Relaxed structures: Pm-3m ScPt(111) on Pmc21 AlInN2(100) [wurtzite (11-20)]

5 cells of ScPt(111) on 3 of AlInN2(100), with [1-21] along [01-1]; the film is strained by +3.8% and −4.2% in the plane and +0.5% along its normal. The learned potential PET-MAD placed the film on the substrate, for up to three pairs of terminations. DFT then relaxed up to 6 Å on each side of the interface, with the rest of the substrate held and the rest of the film rigid, and the same atoms of each slab alone.

The interface (36 Al, 36 In, 72 N, 35 Pt and 35 Sc atoms), relaxed in r2SCAN+rVV10:
214
Lattice="5.3682 5.7621 0 -10.7364 5.7621 0 0 0 44.8" pbc="T T F"
N -3.545 2.096 6.505
N 1.824 2.096 6.505
N -6.229 3.668 6.504
N -0.86 3.668 6.504
N -3.545 7.858 6.505
N -6.229 9.431 6.504
Al 0.074 2.176 6.819
Al -2.609 3.588 6.819
Al 2.759 3.588 6.819
Al -5.294 7.938 6.819
Al 0.074 7.938 6.819
Al -2.609 9.351 6.819
In -5.394 4.79 8.09
In -0.026 4.79 8.09
In -8.078 6.738 8.089
In -2.71 6.738 8.089
In 2.658 6.738 8.089
In -5.394 10.552 8.09
N -0.536 1.093 8.211
N -8.587 4.671 8.212
N -3.219 4.671 8.212
N 2.15 4.671 8.212
N -5.904 6.856 8.211
N -0.536 6.856 8.211
Al 0.015 1.969 9.848
N -3.467 2.084 9.8
N 1.902 2.084 9.8
N -6.149 3.679 9.799
N -0.781 3.679 9.799
Al -2.668 3.794 9.848
Al 2.7 3.794 9.848
Al -5.353 7.731 9.848
Al 0.015 7.731 9.848
N -3.467 7.846 9.8
N -6.149 9.441 9.799
Al -2.668 9.556 9.848
N -0.499 1.093 11.461
N -8.551 4.669 11.461
In -5.364 4.748 11.461
N -3.183 4.669 11.461
In 0.004 4.748 11.461
N 2.185 4.669 11.461
In -8.048 6.776 11.461
In -2.68 6.776 11.461
In 2.688 6.776 11.461
N -5.867 6.855 11.461
N -0.499 6.855 11.461
In -5.364 10.511 11.461
Al 0.011 1.957 13.105
N -3.481 2.109 13.105
N 1.888 2.109 13.105
N -6.165 3.653 13.105
N -0.796 3.653 13.105
Al -2.673 3.805 13.105
Al 2.695 3.805 13.105
Al -5.357 7.719 13.105
Al 0.011 7.719 13.105
N -3.481 7.871 13.105
N -6.165 9.415 13.105
Al -2.673 9.568 13.105
N -0.499 1.093 14.749
N -8.551 4.669 14.749
In -5.364 4.748 14.749
N -3.183 4.669 14.749
In 0.004 4.748 14.749
N 2.185 4.669 14.749
In -8.048 6.776 14.749
In -2.68 6.776 14.749
In 2.688 6.776 14.749
N -5.867 6.855 14.749
N -0.499 6.855 14.749
In -5.364 10.511 14.749
Al 0.011 1.957 16.393
N -3.481 2.109 16.393
N 1.888 2.109 16.393
N -6.165 3.653 16.393
N -0.796 3.653 16.393
Al -2.673 3.805 16.393
Al 2.695 3.805 16.393
Al -5.357 7.719 16.393
Al 0.011 7.719 16.393
N -3.481 7.871 16.393
N -6.165 9.415 16.393
Al -2.673 9.568 16.393
N -0.499 1.093 18.037
N -8.551 4.669 18.037
In -5.364 4.748 18.037
N -3.183 4.669 18.037
In 0.004 4.748 18.037
N 2.185 4.669 18.037
In -8.048 6.776 18.037
In -2.68 6.776 18.037
In 2.688 6.776 18.037
N -5.867 6.855 18.037
N -0.499 6.855 18.037
In -5.364 10.511 18.037
Al 0.011 1.957 19.681
N -3.481 2.109 19.681
N 1.888 2.109 19.681
N -6.165 3.653 19.681
N -0.796 3.653 19.681
Al -2.673 3.805 19.681
Al 2.695 3.805 19.681
Al -5.357 7.719 19.681
Al 0.011 7.719 19.681
N -3.481 7.871 19.681
N -6.165 9.415 19.681
Al -2.673 9.568 19.681
N -0.543 1.094 21.265
N -8.569 4.664 21.284
N -3.191 4.655 21.307
N 2.142 4.677 21.289
In -8.055 6.767 21.347
In 2.656 6.776 21.341
N -5.877 6.858 21.341
N -0.527 6.866 21.296
In -5.369 10.541 21.302
In -5.367 4.738 21.35
In -0.05 4.76 21.384
In -2.714 6.757 21.35
Al -0.064 1.974 22.868
Al 2.67 3.798 22.874
Al 0.014 7.697 22.937
Al -2.692 9.51 22.865
N -3.479 2.094 23.016
N 1.815 2.104 22.957
N -6.189 3.643 23.011
Al -2.738 3.828 22.988
Al -5.439 7.752 23
N -3.526 7.827 23.04
N -6.168 9.478 22.966
N -0.838 3.673 23.066
N -0.594 1.075 24.421
N -8.554 4.624 24.427
N -3.483 4.799 24.435
N -0.449 6.614 24.409
N 2.308 4.551 24.553
N -6.267 7.181 24.62
In -5.34 10.535 24.63
In -5.761 5.002 24.665
In 2.537 6.741 24.738
In -2.67 6.807 24.729
In -8.444 6.726 24.766
In 0.112 4.359 24.898
Sc -7.3 8.944 25.738
Sc -0.076 6.92 26.301
Sc -2.931 9.609 26.298
Sc -0.49 1.437 26.383
Sc -3.553 4.51 26.391
Pt -3.074 2.103 27.434
Pt -6.217 5.238 27.381
Pt -5.401 10.308 27.43
Pt 1.228 3.165 27.476
Pt -2.372 6.932 27.521
Sc -4.884 7.587 28.016
Sc -1.167 4.241 28.242
Sc 2.786 5.348 28.196
Sc -8.707 6.458 28.214
Sc -5.699 3.069 28.528
Pt -0.642 1.428 29.234
Pt -7.142 8.546 29.228
Pt -2.968 9.486 29.172
Pt -3.794 4.979 29.27
Pt 0.381 6.221 29.281
Sc -3.096 2.362 30.168
Sc 1.14 3.446 30.187
Sc -6.378 5.777 30.157
Sc -2.154 6.96 30.229
Sc -5.328 10.407 30.17
Pt -8.862 6.584 31.05
Pt -4.678 7.752 31.003
Pt -1.343 4.314 31.063
Pt 2.895 5.455 31.069
Pt -5.654 3.187 31.207
Sc -0.653 1.638 32.052
Sc -3.874 5.096 32.052
Sc 0.421 6.248 32.052
Sc -7.094 8.553 32.052
Sc -2.8 9.705 32.052
Pt -3.158 2.407 33.004
Pt 1.137 3.559 33.004
Pt -6.379 5.864 33.004
Pt -2.084 7.016 33.004
Pt -5.305 10.474 33.004
Sc -5.683 3.242 33.922
Sc -1.388 4.394 33.922
Sc 2.906 5.547 33.922
Sc -8.904 6.699 33.922
Sc -4.609 7.852 33.922
Pt -0.686 1.753 34.935
Pt -3.907 5.211 34.935
Pt 0.388 6.363 34.935
Pt -7.128 8.668 34.935
Pt -2.833 9.82 34.935
Sc -3.193 2.53 35.823
Sc 1.102 3.683 35.823
Sc -6.414 5.987 35.823
Sc -2.119 7.14 35.823
Sc -5.34 10.597 35.823
Pt -5.713 3.364 36.638
Pt -1.419 4.517 36.638
Pt 2.876 5.669 36.638
Pt -8.934 6.822 36.638
Pt -4.64 7.974 36.638
Sc -0.698 1.793 37.864
Sc -3.919 5.25 37.864
Sc 0.376 6.403 37.864
Sc -7.14 8.708 37.864
Sc -2.845 9.86 37.864
Pt -3.223 2.64 38.322
Pt 1.071 3.792 38.322
Pt -6.444 6.097 38.322
Pt -2.15 7.249 38.322
Pt -5.371 10.707 38.322

The strained slab of Pm-3m ScPt(111) alone (35 Pt and 35 Sc atoms), relaxed in r2SCAN+rVV10:
70
Lattice="5.3682 5.7621 0 -10.7364 5.7621 0 0 0 25.6" pbc="T T F"
Sc -0.688 1.508 6.861
Sc -3.909 4.965 6.861
Sc 0.386 6.117 6.861
Sc -7.13 8.422 6.861
Sc -2.836 9.575 6.861
Pt -3.18 2.219 7.823
Pt 1.114 3.371 7.823
Pt -6.401 5.676 7.823
Pt -2.107 6.829 7.823
Pt -5.327 10.286 7.823
Sc -1.395 4.169 8.641
Sc 2.899 5.322 8.641
Sc -8.911 6.474 8.641
Sc -4.616 7.627 8.641
Sc -0.322 8.779 8.641
Pt -0.676 1.47 9.549
Pt -3.897 4.927 9.549
Pt 0.397 6.08 9.549
Pt -7.118 8.384 9.549
Pt -2.824 9.537 9.549
Sc -3.193 2.318 10.565
Sc 1.102 3.471 10.566
Sc -6.413 5.775 10.566
Sc -2.119 6.928 10.566
Sc -5.34 10.385 10.565
Pt -5.712 3.161 11.492
Pt -1.417 4.314 11.492
Pt 2.877 5.467 11.492
Pt -8.932 6.619 11.492
Pt -4.638 7.772 11.492
Sc -0.7 1.626 12.435
Sc -3.921 5.083 12.435
Sc 0.374 6.236 12.435
Sc -7.142 8.541 12.435
Sc -2.847 9.693 12.435
Pt -3.205 2.394 13.388
Pt 1.09 3.547 13.388
Pt -6.426 5.852 13.388
Pt -2.131 7.004 13.388
Pt -5.352 10.461 13.388
Sc -5.73 3.23 14.306
Sc -1.436 4.382 14.306
Sc 2.859 5.534 14.306
Sc -8.951 6.687 14.306
Sc -4.656 7.839 14.306
Pt -0.733 1.741 15.319
Pt -3.954 5.198 15.319
Pt 0.341 6.351 15.319
Pt -7.175 8.656 15.319
Pt -2.88 9.808 15.319
Sc -3.24 2.518 16.207
Sc 1.054 3.67 16.207
Sc -6.461 5.975 16.207
Sc -2.167 7.127 16.207
Sc -5.388 10.585 16.207
Pt -5.76 3.352 17.021
Pt -1.466 4.505 17.021
Pt 2.829 5.657 17.021
Pt -8.981 6.809 17.021
Pt -4.687 7.962 17.021
Sc -0.745 1.781 18.248
Sc -3.966 5.238 18.248
Sc 0.328 6.391 18.248
Sc -7.187 8.695 18.248
Sc -2.893 9.848 18.248
Pt -3.271 2.627 18.706
Pt 1.024 3.78 18.706
Pt -6.492 6.085 18.706
Pt -2.197 7.237 18.706
Pt -5.418 10.694 18.706

The interface (36 Al, 36 In, 72 N, 35 Pt and 35 Sc atoms), relaxed in r2SCAN+rVV10:
214
Lattice="5.3682 5.7621 0 -10.7364 5.7621 0 0 0 46.08" pbc="T T F"
N -3.545 2.096 6.983
N 1.824 2.096 6.983
N -6.229 3.668 6.981
N -0.86 3.668 6.981
N -3.545 7.858 6.983
N -6.229 9.431 6.981
Al 0.074 2.176 7.296
Al -2.609 3.588 7.297
Al 2.759 3.588 7.297
Al -5.294 7.938 7.296
Al 0.074 7.938 7.296
Al -2.609 9.351 7.297
In -5.394 4.79 8.568
In -0.026 4.79 8.568
In -8.078 6.738 8.567
In -2.71 6.738 8.567
In 2.658 6.738 8.567
In -5.394 10.552 8.568
N -0.536 1.093 8.689
N -8.587 4.671 8.69
N -3.219 4.671 8.69
N 2.15 4.671 8.69
N -5.904 6.856 8.689
N -0.536 6.856 8.689
Al 0.015 1.969 10.325
N -3.467 2.084 10.277
N 1.902 2.084 10.277
N -6.149 3.679 10.276
N -0.781 3.679 10.276
Al -2.668 3.794 10.325
Al 2.7 3.794 10.325
Al -5.353 7.731 10.325
Al 0.015 7.731 10.325
N -3.467 7.846 10.277
N -6.149 9.441 10.276
Al -2.668 9.556 10.325
N -0.499 1.093 11.938
N -8.551 4.669 11.938
In -5.364 4.748 11.938
N -3.183 4.669 11.938
In 0.004 4.748 11.938
N 2.185 4.669 11.938
In -8.048 6.776 11.938
In -2.68 6.776 11.938
In 2.688 6.776 11.938
N -5.867 6.855 11.938
N -0.499 6.855 11.938
In -5.364 10.511 11.938
Al 0.011 1.957 13.582
N -3.481 2.109 13.582
N 1.888 2.109 13.582
N -6.165 3.653 13.582
N -0.796 3.653 13.582
Al -2.673 3.805 13.582
Al 2.695 3.805 13.582
Al -5.357 7.719 13.582
Al 0.011 7.719 13.582
N -3.481 7.871 13.582
N -6.165 9.415 13.582
Al -2.673 9.568 13.582
N -0.499 1.093 15.226
N -8.551 4.669 15.226
In -5.364 4.748 15.226
N -3.183 4.669 15.226
In 0.004 4.748 15.226
N 2.185 4.669 15.226
In -8.048 6.776 15.226
In -2.68 6.776 15.226
In 2.688 6.776 15.226
N -5.867 6.855 15.226
N -0.499 6.855 15.226
In -5.364 10.511 15.226
Al 0.011 1.957 16.87
N -3.481 2.109 16.87
N 1.888 2.109 16.87
N -6.165 3.653 16.87
N -0.796 3.653 16.87
Al -2.673 3.805 16.87
Al 2.695 3.805 16.87
Al -5.357 7.719 16.87
Al 0.011 7.719 16.87
N -3.481 7.871 16.87
N -6.165 9.415 16.87
Al -2.673 9.568 16.87
N -0.499 1.093 18.514
N -8.551 4.669 18.514
In -5.364 4.748 18.514
N -3.183 4.669 18.514
In 0.004 4.748 18.514
N 2.185 4.669 18.514
In -8.048 6.776 18.514
In -2.68 6.776 18.514
In 2.688 6.776 18.514
N -5.867 6.855 18.514
N -0.499 6.855 18.514
In -5.364 10.511 18.514
Al 0.011 1.957 20.158
N -3.481 2.109 20.158
N 1.888 2.109 20.158
N -6.165 3.653 20.158
N -0.796 3.653 20.158
Al -2.673 3.805 20.158
Al 2.695 3.805 20.158
Al -5.357 7.719 20.158
Al 0.011 7.719 20.158
N -3.481 7.871 20.158
N -6.165 9.415 20.158
Al -2.673 9.568 20.158
N -3.222 4.679 21.746
N -0.534 1.09 21.751
N -8.567 4.667 21.779
In -5.393 4.744 21.84
N 2.147 4.682 21.754
In -0.028 4.79 21.798
In -8.062 6.772 21.824
In 2.654 6.776 21.835
N -5.881 6.859 21.797
N -0.544 6.884 21.807
In -5.378 10.522 21.796
In -2.728 6.779 21.857
Al -0.066 1.982 23.357
N -0.854 3.684 23.419
Al -2.742 3.81 23.37
Al 2.622 3.831 23.38
Al -5.396 7.731 23.431
N -6.226 9.429 23.437
Al -2.696 9.575 23.42
N -3.547 2.103 23.474
N 1.826 2.119 23.46
N -6.194 3.69 23.532
Al -0.058 7.739 23.458
N -3.506 7.875 23.543
N -3.321 4.777 24.837
N -0.703 1.096 24.874
N 2.005 4.722 24.927
N -8.63 4.758 24.933
N -5.975 6.907 25.033
N -0.562 6.875 25.1
In -5.47 10.547 25.067
In -0.239 4.697 25.185
In -8.196 6.902 25.207
In -5.421 4.738 25.271
In 2.451 6.885 25.267
In -2.841 6.835 25.352
Pt -2.514 3.886 26.649
Sc -0.527 1.853 26.728
Sc 2.263 4.005 26.767
Sc -5.634 7.617 26.888
Sc -2.975 10.184 26.88
Sc -0.196 7.185 27.062
Pt -6.042 10.497 27.594
Pt -5.372 3.975 27.848
Pt -8.84 6.888 27.846
Pt -0.311 4.548 28.022
Pt -3.672 6.221 27.976
Pt 2.153 5.961 28.533
Sc -2.906 2.817 28.997
Pt -2.316 8.672 28.96
Pt -6.891 8.313 29.141
Pt -0.566 1.123 29.259
Sc -6.26 5.668 29.563
Sc 1.301 3.211 29.697
Sc -1.726 6.255 29.727
Sc -4.713 10.011 29.703
Pt 0.035 8.438 30.6
Pt -8.646 6.332 30.748
Pt -4.236 7.306 30.687
Pt -1.128 3.857 30.842
Pt 3.381 4.949 30.803
Sc 0.911 5.966 31.347
Sc -3.671 4.708 31.57
Sc -2.407 9.313 31.584
Sc -0.397 1.295 31.742
Sc -6.75 8.195 31.689
Pt -2.855 2.101 32.532
Pt 1.44 3.253 32.532
Pt -6.076 5.558 32.532
Pt -1.781 6.71 32.532
Pt -5.002 10.168 32.532
Sc -1.065 4.021 33.485
Sc 3.229 5.174 33.485
Sc -8.581 6.326 33.485
Sc -4.286 7.479 33.485
Sc 0.008 8.631 33.485
Pt -0.357 1.366 34.451
Pt -3.578 4.823 34.451
Pt 0.716 5.976 34.451
Pt -6.799 8.281 34.451
Pt -2.505 9.433 34.451
Sc -2.889 2.217 35.333
Sc 1.406 3.369 35.333
Sc -6.11 5.674 35.333
Sc -1.815 6.827 35.333
Sc -5.036 10.284 35.333
Pt -5.416 3.08 36.314
Pt -1.122 4.233 36.314
Pt 3.173 5.385 36.314
Pt -8.637 6.538 36.314
Pt -4.343 7.69 36.314
Sc -0.406 1.536 37.269
Sc -3.627 4.994 37.269
Sc 0.668 6.146 37.269
Sc -6.847 8.451 37.269
Sc -2.553 9.603 37.269
Pt -2.911 2.329 38.093
Pt 1.383 3.481 38.093
Pt -6.132 5.786 38.093
Pt -1.838 6.938 38.093
Pt -5.059 10.396 38.093
Sc -5.405 3.044 39.023
Sc -1.111 4.196 39.023
Sc 3.184 5.348 39.023
Sc -8.626 6.501 39.023
Sc -4.332 7.653 39.023

The strained slab of Pm-3m ScPt(111) alone (35 Pt and 35 Sc atoms), relaxed in r2SCAN+rVV10:
70
Lattice="5.3682 5.7621 0 -10.7364 5.7621 0 0 0 25.6" pbc="T T F"
Pt -3.393 1.901 6.905
Pt 0.907 3.053 6.907
Pt -6.609 5.36 6.907
Pt -2.316 6.508 6.907
Pt -5.539 9.968 6.906
Sc -1.613 3.884 7.358
Sc 2.679 5.042 7.358
Sc -9.129 6.191 7.359
Sc -4.834 7.346 7.358
Sc -0.544 8.497 7.359
Pt -0.885 1.161 8.536
Pt -4.105 4.615 8.533
Pt 0.188 5.768 8.535
Pt -7.326 8.073 8.534
Pt -3.033 9.228 8.537
Sc -3.413 1.984 9.387
Sc 0.884 3.138 9.388
Sc -6.631 5.443 9.388
Sc -2.34 6.594 9.388
Sc -5.561 10.052 9.387
Pt -1.625 3.892 10.317
Pt 2.669 5.048 10.321
Pt -9.139 6.196 10.318
Pt -4.846 7.353 10.32
Pt -0.552 8.503 10.319
Sc -0.913 1.24 11.253
Sc -4.134 4.696 11.252
Sc 0.159 5.849 11.253
Sc -7.356 8.154 11.252
Sc -3.061 9.307 11.253
Pt -3.436 2.056 12.213
Pt 0.859 3.208 12.213
Pt -6.657 5.513 12.213
Pt -2.362 6.665 12.213
Pt -5.583 10.123 12.213
Sc -1.646 3.976 13.166
Sc 2.648 5.129 13.166
Sc -9.162 6.281 13.166
Sc -4.867 7.434 13.166
Sc -0.573 8.586 13.166
Pt -0.938 1.321 14.132
Pt -4.159 4.778 14.132
Pt 0.135 5.931 14.132
Pt -7.38 8.236 14.132
Pt -3.086 9.388 14.132
Sc -3.47 2.172 15.014
Sc 0.825 3.324 15.014
Sc -6.691 5.629 15.014
Sc -2.396 6.782 15.014
Sc -5.617 10.239 15.014
Pt -1.703 4.188 15.995
Pt 2.592 5.34 15.995
Pt -9.218 6.492 15.995
Pt -4.923 7.645 15.995
Pt -0.629 8.797 15.995
Sc -0.986 1.491 16.95
Sc -4.207 4.949 16.95
Sc 0.087 6.101 16.95
Sc -7.428 8.406 16.95
Sc -3.134 9.558 16.95
Pt -3.492 2.284 17.774
Pt 0.802 3.436 17.774
Pt -6.713 5.741 17.774
Pt -2.419 6.893 17.774
Pt -5.64 10.351 17.774
Sc -1.692 4.151 18.704
Sc 2.603 5.303 18.704
Sc -9.207 6.456 18.704
Sc -4.913 7.608 18.704
Sc -0.618 8.761 18.704

The interface (36 Al, 36 In, 72 N, 35 Pt and 35 Sc atoms), relaxed in r2SCAN+rVV10:
214
Lattice="5.3682 5.7621 0 -10.7364 5.7621 0 0 0 44.8" pbc="T T F"
N -0.557 1.071 6.636
N -8.611 4.695 6.638
N -3.243 4.695 6.638
N 2.125 4.695 6.638
N -5.925 6.833 6.636
N -0.557 6.833 6.636
In -5.298 4.851 6.675
In 0.07 4.851 6.675
In -7.981 6.677 6.678
In -2.613 6.677 6.678
In 2.756 6.677 6.678
In -5.298 10.613 6.675
Al -0.011 1.951 8.197
N -3.499 2.113 8.181
N 1.87 2.113 8.181
N -6.182 3.653 8.18
N -0.814 3.653 8.18
Al -2.695 3.813 8.197
Al 2.674 3.813 8.197
Al -5.379 7.714 8.197
Al -0.011 7.714 8.197
N -3.499 7.875 8.181
N -6.182 9.415 8.18
Al -2.695 9.576 8.197
N -0.51 1.095 9.864
N -8.561 4.669 9.865
N -3.193 4.669 9.865
N 2.175 4.669 9.865
In -5.377 4.753 9.861
In -0.009 4.753 9.861
In -8.062 6.772 9.86
In -2.693 6.772 9.86
In 2.675 6.772 9.86
N -5.878 6.857 9.864
N -0.51 6.857 9.864
In -5.377 10.515 9.861
Al 0.011 1.957 11.496
N -3.481 2.109 11.496
N 1.888 2.109 11.496
N -6.165 3.653 11.496
N -0.796 3.653 11.496
Al -2.673 3.805 11.496
Al 2.695 3.805 11.496
Al -5.357 7.719 11.496
Al 0.011 7.719 11.496
N -3.481 7.871 11.496
N -6.165 9.415 11.496
Al -2.673 9.568 11.496
N -0.499 1.093 13.14
N -8.551 4.669 13.14
In -5.364 4.748 13.14
N -3.183 4.669 13.14
In 0.004 4.748 13.14
N 2.185 4.669 13.14
In -8.048 6.776 13.14
In -2.68 6.776 13.14
In 2.688 6.776 13.14
N -5.867 6.855 13.14
N -0.499 6.855 13.14
In -5.364 10.511 13.14
Al 0.011 1.957 14.784
N -3.481 2.109 14.784
N 1.888 2.109 14.784
N -6.165 3.653 14.784
N -0.796 3.653 14.784
Al -2.673 3.805 14.784
Al 2.695 3.805 14.784
Al -5.357 7.719 14.784
Al 0.011 7.719 14.784
N -3.481 7.871 14.784
N -6.165 9.415 14.784
Al -2.673 9.568 14.784
N -0.499 1.093 16.428
N -8.551 4.669 16.428
In -5.364 4.748 16.428
N -3.183 4.669 16.428
In 0.004 4.748 16.428
N 2.185 4.669 16.428
In -8.048 6.776 16.428
In -2.68 6.776 16.428
In 2.688 6.776 16.428
N -5.867 6.855 16.428
N -0.499 6.855 16.428
In -5.364 10.511 16.428
Al 0.011 1.957 18.072
N -3.481 2.109 18.072
N 1.888 2.109 18.072
N -6.165 3.653 18.072
N -0.796 3.653 18.072
Al -2.673 3.805 18.072
Al 2.695 3.805 18.072
Al -5.357 7.719 18.072
Al 0.011 7.719 18.072
N -3.481 7.871 18.072
N -6.165 9.415 18.072
Al -2.673 9.568 18.072
N -0.499 1.093 19.716
N -8.551 4.669 19.716
In -5.364 4.748 19.716
N -3.183 4.669 19.716
In 0.004 4.748 19.716
N 2.185 4.669 19.716
In -8.048 6.776 19.716
In -2.68 6.776 19.716
In 2.688 6.776 19.716
N -5.867 6.855 19.716
N -0.499 6.855 19.716
In -5.364 10.511 19.716
Al 0.006 1.957 21.343
Al 2.7 3.804 21.32
Al -5.347 7.72 21.327
Al 0.015 7.736 21.319
Al -2.653 9.551 21.35
N -3.47 2.106 21.405
N 1.892 2.099 21.375
N -6.138 3.676 21.392
N -0.802 3.655 21.371
Al -2.678 3.812 21.356
N -3.462 7.852 21.39
N -6.15 9.425 21.378
N -0.551 1.053 22.948
N 2.112 4.746 22.87
N -5.894 6.814 22.902
N -0.551 6.829 22.883
N -8.532 4.637 22.988
N -3.195 4.701 23.006
In -0.042 4.755 23.032
In -8.063 6.725 23.029
In -5.383 4.727 23.123
In -2.735 6.807 23.126
In 2.649 6.81 23.122
In -5.338 10.489 23.057
Al 2.571 3.801 24.391
Al -0.067 1.92 24.545
Al -0.058 7.621 24.47
Al -5.476 7.696 24.504
N 1.776 2.127 24.559
Al -2.647 3.841 24.575
N -6.314 9.363 24.598
Al -2.646 9.572 24.646
N -0.819 3.645 24.679
N -3.62 7.957 24.721
N -3.586 2.239 24.844
N -6.138 3.578 24.783
Pt -6.108 5.945 26.245
Pt -1.956 1.456 26.272
Pt -1.265 6.404 26.298
Sc -6.144 10.439 26.355
Pt 1.97 4.896 26.506
Sc -8.236 7.602 26.459
Pt -8.897 5.099 26.581
Sc -4.92 3.189 26.694
Sc -0.47 3.978 26.72
Sc -3.695 7.511 26.733
Pt -3.06 4.874 27.876
Pt 0.243 1.37 27.971
Pt -6.102 8.315 28.133
Pt -1.873 9.47 28.134
Pt 1.102 6.644 28.172
Sc -2.25 2.381 28.842
Sc 2.075 3.677 28.833
Sc -5.546 5.763 28.818
Sc -1.322 6.944 28.876
Sc -4.456 10.344 28.958
Pt -4.822 3.2 29.772
Pt -0.46 4.263 29.845
Pt -8.05 6.628 29.819
Pt -3.755 7.665 29.878
Pt 3.796 5.479 29.991
Sc 0.248 1.679 30.706
Sc -3.014 5.048 30.723
Sc -7.298 3.939 30.789
Sc 1.274 6.295 30.759
Sc -6.251 8.549 30.785
Pt -2.295 2.462 31.699
Pt 2 3.614 31.699
Pt -5.516 5.919 31.699
Pt -1.221 7.072 31.699
Pt -4.442 10.529 31.699
Sc -4.8 3.23 32.652
Sc -0.505 4.383 32.652
Sc 3.789 5.535 32.652
Sc -8.021 6.687 32.652
Sc -3.726 7.84 32.652
Pt 0.203 1.727 33.618
Pt -7.313 4.032 33.618
Pt -3.018 5.185 33.618
Pt 1.276 6.337 33.618
Pt -6.239 8.642 33.618
Sc -2.329 2.578 34.5
Sc 1.966 3.731 34.5
Sc -5.55 6.036 34.5
Sc -1.255 7.188 34.5
Sc -4.476 10.645 34.5
Pt -4.856 3.441 35.481
Pt -0.562 4.594 35.481
Pt 3.733 5.746 35.481
Pt -8.077 6.899 35.481
Pt -3.783 8.051 35.481
Sc 0.155 1.897 36.436
Sc -7.361 4.202 36.436
Sc -3.066 5.355 36.436
Sc 1.228 6.507 36.436
Sc -6.287 8.812 36.436
Pt -2.351 2.69 37.26
Pt 1.943 3.842 37.26
Pt -5.572 6.147 37.26
Pt -1.278 7.299 37.26
Pt -4.499 10.757 37.26
Sc -4.846 3.405 38.19
Sc -0.551 4.557 38.19
Sc 3.744 5.71 38.19
Sc -8.066 6.862 38.19
Sc -3.772 8.015 38.19
